Relaxed structures: I4/mmm WSi2(101) on R-3m PdCoO2(01-12)

4 cells of WSi2(101) on 3 of PdCoO2(01-12), with [010] along [01-1-1]; the film is strained by +0.3% and −4.3% in the plane and +1.3% along its normal. The learned potential PET-MAD placed the film on the substrate, for up to three pairs of terminations. DFT then relaxed up to 6 Å on each side of the interface, with the rest of the substrate held and the rest of the film rigid, and the same atoms of each slab alone.

The interface (15 Co, 30 O, 15 Pd, 32 Si and 16 W atoms), relaxed in r2SCAN+rVV10:
108
Lattice="0 6.133 0 -8.4511 0 0 0 0 35.84" pbc="T T F"
O -7.042 2.368 6.559
O -4.225 2.368 6.559
O -1.408 2.368 6.559
Pd -7.04 0.484 7.13
Pd -4.223 0.484 7.13
Pd -1.406 0.484 7.13
Co -8.45 3.41 7.102
Co -5.633 3.41 7.102
Co -2.816 3.41 7.102
O -7.041 4.635 7.546
O -4.224 4.635 7.546
O -1.407 4.635 7.546
O -5.633 3.045 8.905
O -2.816 3.045 8.905
O 0.001 3.045 8.905
Pd -8.45 1.116 9.437
Pd -5.633 1.116 9.437
Pd -2.816 1.116 9.437
Co -7.043 4.186 9.408
Co -4.226 4.186 9.408
Co -1.409 4.186 9.408
O -5.633 5.323 9.945
O -2.816 5.323 9.945
O 0.001 5.323 9.945
O -7.041 3.7 11.241
O -4.224 3.7 11.241
O -1.407 3.7 11.241
Pd -7.043 1.773 11.77
Pd -4.226 1.773 11.77
Pd -1.409 1.773 11.77
Co -5.634 4.839 11.77
Co -2.817 4.839 11.77
Co 0 4.839 11.77
O -7.043 5.982 12.298
O -4.226 5.985 12.287
O -1.406 5.981 12.301
O 0 4.337 13.594
O -5.622 4.352 13.591
O -2.819 4.36 13.591
Pd -8.446 2.401 14.115
Pd -5.644 2.414 14.114
Pd -2.814 2.417 14.086
Co -7.035 5.475 14.121
Co -4.217 5.52 14.113
Co -1.409 5.493 14.131
O -2.799 0.514 14.646
O -8.436 0.481 14.65
O -5.652 0.502 14.66
O -7.008 4.899 15.932
O -4.189 5.044 15.912
O -1.426 4.978 15.963
Pd -1.443 3.018 16.439
Pd -4.238 3.132 16.404
Pd -7.032 2.962 16.517
Co -8.376 6.004 16.5
Co -5.646 6.019 16.543
Co -2.806 0.004 16.58
O -4.322 1.175 16.937
O -1.302 1.058 17.049
O -7.015 1.059 17.185
Si -4.715 4.836 18.45
Si -0.704 0.326 18.536
Si -4.588 1.705 18.529
Si -0.47 3.333 18.476
W -7.138 1.705 19.308
W -7.202 4.85 19.436
W -2.952 3.289 19.48
W -2.951 0.156 19.573
Si -5.405 3.311 20.322
Si -5.378 0.198 20.358
Si -1.157 1.779 20.376
Si -1.143 4.797 20.381
Si -7.793 0.233 21.365
Si -3.58 1.762 21.408
Si -7.781 3.287 21.36
Si -3.583 4.79 21.433
W -1.744 0.227 22.415
W -5.987 1.751 22.385
W -1.747 3.283 22.414
W -5.985 4.815 22.409
Si -4.16 0.218 23.411
Si -8.377 1.752 23.409
Si -4.161 3.28 23.416
Si -8.378 4.819 23.401
Si -6.558 0.218 24.417
Si -2.333 1.751 24.417
Si -6.558 3.284 24.417
Si -2.333 4.818 24.417
W -0.523 0.219 25.395
W -4.749 1.753 25.395
W -0.523 3.286 25.395
W -4.749 4.819 25.395
Si -2.941 0.219 26.419
Si -7.167 1.752 26.419
Si -2.941 3.285 26.419
Si -7.167 4.819 26.419
Si -5.362 0.217 27.435
Si -1.137 1.75 27.435
Si -5.362 3.284 27.435
Si -1.137 4.817 27.435
W -7.777 0.217 28.336
W -3.551 1.75 28.336
W -7.777 3.283 28.336
W -3.551 4.817 28.336
Si -1.741 0.217 29.345
Si -5.966 1.75 29.345
Si -1.741 3.283 29.345
Si -5.966 4.816 29.345

The strained slab of I4/mmm WSi2(101) alone (32 Si and 16 W atoms), relaxed in r2SCAN+rVV10:
48
Lattice="0 6.133 0 -8.4511 0 0 0 0 24" pbc="T T F"
Si -0.51 0.22 6.517
Si -4.736 1.753 6.517
Si -0.51 3.286 6.517
Si -4.736 4.82 6.517
W -2.951 0.22 7.545
W -7.177 1.753 7.545
W -2.951 3.287 7.545
W -7.177 4.82 7.545
Si -5.375 0.22 8.412
Si -1.15 1.753 8.412
Si -5.375 3.287 8.412
Si -1.15 4.82 8.412
Si -7.789 0.22 9.466
Si -3.563 1.753 9.466
Si -7.789 3.287 9.466
Si -3.563 4.82 9.466
W -1.741 0.22 10.499
W -5.967 1.753 10.499
W -1.741 3.287 10.499
W -5.967 4.82 10.499
Si -4.144 0.22 11.477
Si -8.37 1.753 11.477
Si -4.144 3.287 11.477
Si -8.37 4.82 11.477
Si -6.55 0.219 12.503
Si -2.324 1.753 12.503
Si -6.55 3.286 12.503
Si -2.324 4.819 12.503
W -0.515 0.221 13.48
W -4.74 1.754 13.48
W -0.515 3.287 13.48
W -4.74 4.821 13.48
Si -2.933 0.22 14.505
Si -7.158 1.753 14.505
Si -2.933 3.287 14.505
Si -7.158 4.82 14.505
Si -5.354 0.219 15.521
Si -1.128 1.752 15.521
Si -5.354 3.285 15.521
Si -1.128 4.819 15.521
W -7.768 0.218 16.421
W -3.542 1.752 16.421
W -7.768 3.285 16.421
W -3.542 4.818 16.421
Si -1.732 0.218 17.43
Si -5.958 1.752 17.43
Si -1.732 3.285 17.43
Si -5.958 4.818 17.43
